Relaxed point defects in AuLaO2 (R-3m)

Each is one defect in a periodic cell, named by the atoms that it adds and removes. Nearby atoms may have rearranged, and its site needn't be the most stable one. Unless it was free, the lattice is the bulk crystal's, which may come from another functional.

One interstitial H atom (Au12HLa12O24, charge +1), loosely relaxed in r2SCAN:
49
Lattice="-7.7633 2.2411 -5.9444 -1.9408 -7.8437 -5.9444 -9.7041 1.1205 5.9444" pbc="T T T"
La -9.702 -3.241 -9.09
O -11.514 -4.425 -8.078
O -7.892 -4.341 -7.953
O -9.75 -1.191 -7.958
Au -11.55 -4.423 -6.065
Au -15.618 -4.436 -5.853
Au -7.822 -4.35 -5.939
Au -9.71 -1.112 -5.942
Au -5.856 -1.029 -5.799
H -7.442 0.72 -4.315
O -11.61 -4.434 -4.068
O -7.635 1.667 -4.112
O -3.924 -4.399 -4.007
O -7.726 -4.416 -3.943
O -13.646 -1.019 -3.915
O -9.669 -1.011 -3.935
O -15.695 -4.502 -3.838
O -5.854 -0.891 -3.786
O -11.665 2.22 -3.807
La -13.599 -5.548 -3.169
La -11.671 -2.218 -3.086
La -5.82 -5.567 -2.954
La -9.686 -5.531 -3
La -15.551 -2.195 -2.975
La -3.901 -2.195 -2.965
La -7.767 -2.191 -2.921
La -13.626 1.161 -2.798
La -9.787 1.095 -2.736
La -5.697 1.139 -2.417
O -13.581 -3.352 -2.084
O -9.746 -3.298 -2.033
O -5.816 -3.324 -1.985
O -7.769 -6.62 -1.918
O -11.683 -0.066 -1.95
O -15.57 -0.015 -1.862
O -7.806 0.014 -1.852
O -3.702 -0.003 -1.871
Au -13.6 -3.313 -0.075
Au -9.711 -3.265 -0.028
Au -5.847 -3.284 0.023
Au -11.656 -0.059 0.048
Au -7.809 -0.007 0.146
Au -3.785 -0.023 0.139
O -9.67 -3.235 1.981
O -11.637 -0.032 2.041
O -7.768 -0.004 2.142
La -9.71 -1.069 3.092
O -9.754 1.311 3.855
Au -9.685 1.072 5.809

One interstitial H atom (Au12HLa12O24, charge -1), loosely relaxed in r2SCAN:
49
Lattice="-7.7633 2.2411 -5.9444 -1.9408 -7.8437 -5.9444 -9.7041 1.1205 5.9444" pbc="T T T"
O -9.798 -5.516 -9.886
La -9.713 -3.366 -8.864
O -7.782 -4.552 -7.98
O -11.68 -4.483 -7.904
Au -7.781 -4.504 -5.973
Au -15.459 -4.433 -5.955
Au -11.681 -4.466 -5.899
Au -3.887 -4.47 -5.866
Au -13.6 -1.136 -5.903
Au -9.702 -1.101 -5.931
O -7.759 -4.474 -3.963
O -5.807 -1.228 -3.951
O -11.677 -4.452 -3.896
O -3.888 -4.479 -3.862
O -15.415 -4.411 -3.932
O -17.471 -1.151 -3.924
O -13.584 -1.15 -3.899
O -9.726 -1.12 -3.925
La -5.825 1.137 -3.299
La -9.708 -5.602 -3.02
La -7.756 -2.235 -2.979
La -13.594 1.135 -3.026
La -9.705 1.146 -2.978
La -5.843 -5.601 -2.925
La -11.649 -2.232 -2.915
La -3.9 -2.231 -2.931
La -13.588 -5.59 -2.823
La -15.53 -2.235 -2.834
O -7.724 0.035 -2.104
O -15.534 0.051 -2.072
O -7.783 -6.721 -2.034
O -9.692 -3.376 -1.994
O -5.854 -3.365 -1.963
O -1.908 -3.324 -1.99
O -11.663 0.038 -1.996
O -3.966 0.036 -2.04
O -13.573 -3.337 -1.924
Au -7.734 0.026 -0.097
Au -11.594 -6.723 -0.036
Au -9.701 -3.384 0.014
Au -15.509 0.039 -0.039
Au -11.67 0.031 0.013
Au -3.924 0.019 -0.031
H -15.773 2.136 0.197
O -7.75 0.018 1.91
O -11.679 0.031 2.019
O -3.879 0.02 1.979
La -9.699 -1.105 2.892
O -9.677 1.107 3.869

One interstitial H atom (Au25HLa25O50, atomic moments summing to 0.7 μB), loosely relaxed in r2SCAN:
101
Lattice="-9.7041 -5.6027 5.9444 0 11.2053 5.9444 -9.7041 5.6027 -5.9444" pbc="T T T"
O -9.765 5.648 -3.947
La -7.769 4.481 -3.129
La -11.651 4.487 -2.928
La -9.708 7.85 -2.943
O -13.591 3.347 -2
O -9.659 3.387 -2.035
O -5.863 3.393 -2.042
O -11.665 6.739 -1.996
O -7.758 6.67 -2.042
O -9.694 10.104 -2.006
Au -11.647 -0.003 0.003
Au -17.469 3.339 -0.001
Au -13.592 3.358 0.004
Au -9.679 3.377 -0.029
Au -5.849 3.378 -0.036
Au -11.656 6.731 0.007
Au -7.765 6.691 -0.036
Au -9.7 10.106 -0.002
Au -11.64 13.45 0.013
O -15.49 0.024 1.966
O -11.642 -0.008 2.007
O -7.768 -0.009 2.012
O -3.878 -0.015 2.007
O -17.47 3.348 2.005
O -13.594 3.368 2.008
O -9.702 3.364 1.974
O -5.832 3.368 1.969
O -1.926 3.37 1.999
O -15.505 6.716 1.979
O -11.655 6.728 2.01
O -7.766 6.714 1.968
O -3.874 6.732 1.998
O -13.566 10.082 1.978
O -9.713 10.102 2.003
O -5.808 10.098 2
O -7.752 13.375 2.001
O -11.627 13.457 2.019
La -11.642 2.242 2.943
La -3.881 2.247 2.923
La -17.461 5.604 2.936
La -9.708 5.6 2.95
La -5.819 5.606 2.947
La -15.515 8.964 2.921
La -7.758 8.962 2.923
La -13.583 12.326 2.94
La -13.587 -1.119 2.98
La -9.705 -1.121 2.993
La -5.823 -1.123 2.99
La -15.526 2.239 2.985
La -7.763 2.243 2.953
La -13.585 5.601 2.989
La -1.935 5.61 2.967
La -11.641 8.965 2.978
La -3.873 8.967 2.97
La -9.701 12.32 3.015
La -5.817 12.32 3.004
O -11.645 -2.255 3.933
O -7.76 -2.261 3.937
O -13.573 1.125 3.935
O -9.703 1.137 3.929
O -5.814 1.136 3.915
O -15.533 4.486 3.935
O -11.632 4.471 3.927
O -7.76 4.484 3.916
O -3.884 4.477 3.912
O -17.436 7.823 3.905
O -9.684 7.84 3.913
O -5.83 7.842 3.913
O -13.592 7.853 3.935
O -15.522 11.206 3.898
O -11.656 11.204 3.943
O -7.759 11.176 3.949
O -3.855 11.204 3.94
O -1.936 7.845 3.951
Au -11.632 -2.255 5.938
Au -13.578 1.128 5.939
Au -9.705 1.14 5.935
Au -5.807 1.128 5.92
Au -15.525 4.496 5.939
Au -11.635 4.469 5.933
Au -7.763 4.48 5.922
Au -3.875 4.477 5.916
Au -17.504 7.919 5.926
Au -13.605 7.853 5.94
Au -9.689 7.853 5.918
Au -5.824 7.853 5.918
Au -19.364 11.129 5.923
Au -15.49 11.226 5.904
Au -3.86 11.2 5.945
H -18.33 9.584 5.953
Au -7.766 11.191 5.952
O -9.71 1.141 7.94
O -11.634 4.465 7.937
O -7.771 4.475 7.928
O -13.604 7.851 7.946
O -9.7 7.868 7.921
O -5.815 7.862 7.923
La -9.698 3.365 8.94
La -11.641 6.726 8.872
La -7.758 6.729 8.861
O -9.706 5.636 9.847
